Relaxed structures from a DFT study of the Al adatom on Al/Zr-terminated CrB-type ZrAl(001)

They can include metastable forms and reference structures, such as a clean host or a free molecule. Learned potentials proposed many of the starting structures, and made any amorphous part.

The clean face (5 Al and 5 Zr atoms), relaxed in r2SCAN with the first 4 atoms held:
10
Lattice="3.3694 0 0 1.6847 5.4519 0 0 0 24" pbc="T T F"
Al 1.685 0.775 6.5
Zr 1.685 3.716 6.5
Zr 3.369 1.736 8.638
Al 3.369 4.677 8.638
Al 1.685 0.763 10.775
Zr 1.685 3.675 10.759
Al 3.369 4.667 12.87
Zr 3.369 1.714 12.96
Zr 1.685 3.65 14.884
Al 1.685 0.614 15.136

A slab (30 Al and 30 Zr atoms), relaxed in r2SCAN with the first 24 atoms held:
60
Lattice="0 10.9038 0 -10.1082 0 0 0 0 24" pbc="T T F"
Al -8.424 0.775 6.5
Al -5.054 0.775 6.5
Al -1.685 0.775 6.5
Zr -8.424 3.716 6.5
Zr -5.054 3.716 6.5
Zr -1.685 3.716 6.5
Al -6.739 6.227 6.5
Al -3.369 6.227 6.5
Al 0 6.227 6.5
Zr -6.739 9.167 6.5
Zr -3.369 9.167 6.5
Zr 0 9.167 6.5
Zr -6.739 1.736 8.638
Zr -3.369 1.736 8.638
Zr 0 1.736 8.638
Al -6.739 4.677 8.638
Al -3.369 4.677 8.638
Al 0 4.677 8.638
Zr -8.424 7.188 8.638
Zr -5.054 7.188 8.638
Zr -1.685 7.188 8.638
Al -8.424 10.129 8.638
Al -5.054 10.129 8.638
Al -1.685 10.129 8.638
Al -8.424 0.763 10.775
Al -5.054 0.763 10.775
Al -1.685 0.763 10.775
Zr -8.424 3.676 10.759
Zr -5.054 3.676 10.759
Zr -1.685 3.676 10.759
Al -6.739 6.215 10.775
Al -3.369 6.215 10.775
Al 0 6.215 10.775
Zr -6.739 9.128 10.759
Zr -3.369 9.128 10.759
Zr 0 9.128 10.759
Al -6.739 4.667 12.869
Al -3.369 4.667 12.869
Al 0 4.667 12.869
Al -8.424 10.119 12.869
Al -5.054 10.119 12.869
Al -1.685 10.119 12.869
Zr -6.739 1.713 12.959
Zr -3.369 1.713 12.959
Zr 0 1.713 12.959
Zr -8.424 7.165 12.959
Zr -5.054 7.165 12.959
Zr -1.685 7.165 12.959
Zr -8.424 3.649 14.881
Zr -5.054 3.649 14.881
Zr -1.685 3.649 14.881
Zr -6.739 9.101 14.881
Zr -3.369 9.101 14.881
Zr 0 9.101 14.881
Al -8.424 0.615 15.136
Al -5.054 0.615 15.136
Al -1.685 0.615 15.136
Al -6.739 6.067 15.136
Al -3.369 6.067 15.136
Al 0 6.067 15.136

A slab (31 Al and 30 Zr atoms), relaxed in r2SCAN with the first 24 atoms held:
61
Lattice="0 10.9038 0 -10.1082 0 0 0 0 24" pbc="T T F"
Al -8.424 0.775 6.5
Al -5.054 0.775 6.5
Al -1.685 0.775 6.5
Zr -8.424 3.716 6.5
Zr -5.054 3.716 6.5
Zr -1.685 3.716 6.5
Al -6.739 6.227 6.5
Al -3.369 6.227 6.5
Al 0 6.227 6.5
Zr -6.739 9.167 6.5
Zr -3.369 9.167 6.5
Zr 0 9.167 6.5
Zr -6.739 1.736 8.638
Zr -3.369 1.736 8.638
Zr 0 1.736 8.638
Al -6.739 4.677 8.638
Al -3.369 4.677 8.638
Al 0 4.677 8.638
Zr -8.424 7.188 8.638
Zr -5.054 7.188 8.638
Zr -1.685 7.188 8.638
Al -8.424 10.129 8.638
Al -5.054 10.129 8.638
Al -1.685 10.129 8.638
Al -5.054 0.747 10.732
Zr -6.755 9.122 10.748
Zr -3.353 9.122 10.749
Al -8.443 0.765 10.78
Al -1.665 0.765 10.78
Zr -8.434 3.674 10.752
Zr -5.054 3.685 10.769
Zr -1.675 3.674 10.752
Al -6.764 6.208 10.774
Al -3.344 6.208 10.774
Al 0 6.227 10.792
Zr 0 9.151 10.8
Al -5.055 10.098 12.815
Zr -6.685 1.735 12.865
Zr -3.423 1.734 12.865
Al -6.781 4.656 12.879
Al -3.326 4.655 12.879
Al -0.001 4.669 12.897
Zr -5.054 7.123 12.913
Al -8.354 10.147 12.905
Al -1.752 10.147 12.905
Zr 0 1.672 13.027
Zr -8.415 7.193 12.986
Zr -1.694 7.194 12.985
Zr -3.456 9.016 14.85
Zr -5.056 3.578 14.852
Zr -6.652 9.016 14.851
Zr -10.107 9.352 14.933
Zr -8.455 3.66 14.965
Zr -1.653 3.659 14.966
Al -5.053 0.553 15.067
Al -6.663 6.015 15.135
Al -3.446 6.014 15.135
Al -7.989 0.669 15.197
Al -2.117 0.666 15.198
Al -0.002 6.153 15.154
Al 0 1.653 16.18

A slab (31 Al and 30 Zr atoms), relaxed in r2SCAN with the first 24 atoms held:
61
Lattice="0 10.9038 0 -10.1082 0 0 0 0 24" pbc="T T F"
Al -8.424 0.775 6.5
Al -5.054 0.775 6.5
Al -1.685 0.775 6.5
Zr -8.424 3.716 6.5
Zr -5.054 3.716 6.5
Zr -1.685 3.716 6.5
Al -6.739 6.227 6.5
Al -3.369 6.227 6.5
Al 0 6.227 6.5
Zr -6.739 9.167 6.5
Zr -3.369 9.167 6.5
Zr 0 9.167 6.5
Zr -6.739 1.736 8.638
Zr -3.369 1.736 8.638
Zr 0 1.736 8.638
Al -6.739 4.677 8.638
Al -3.369 4.677 8.638
Al 0 4.677 8.638
Zr -8.424 7.188 8.638
Zr -5.054 7.188 8.638
Zr -1.685 7.188 8.638
Al -8.424 10.129 8.638
Al -5.054 10.129 8.638
Al -1.685 10.129 8.638
Zr -8.424 3.679 10.744
Zr -5.054 3.679 10.742
Al -8.436 0.766 10.77
Al -5.041 0.766 10.77
Al -1.685 0.761 10.783
Zr -1.686 3.674 10.79
Al -6.738 6.209 10.763
Al -3.345 6.209 10.783
Al -0.026 6.21 10.782
Zr -6.738 9.131 10.756
Zr -3.361 9.125 10.757
Zr -0.008 9.126 10.757
Zr -6.737 1.7 12.929
Al -10.064 4.664 12.891
Al -6.738 4.671 12.87
Al -3.42 4.662 12.894
Zr -8.421 7.186 12.907
Zr -5.057 7.186 12.909
Al -8.435 10.125 12.856
Al -5.039 10.125 12.857
Al -1.685 10.111 12.882
Zr -3.368 1.707 12.978
Zr -0.002 1.707 12.977
Zr -1.685 7.14 13.017
Zr -8.384 3.621 14.95
Zr -1.687 3.707 14.891
Zr -10.09 9.111 14.889
Zr -6.737 9.117 14.859
Zr -3.386 9.112 14.891
Zr -5.106 3.628 14.964
Al -8.37 0.6 15.124
Al -5.103 0.601 15.125
Al -1.683 0.642 15.147
Al -6.742 6.163 15.073
Al -9.967 6.079 15.151
Al -3.505 6.08 15.15
Al -6.78 4.482 17.114
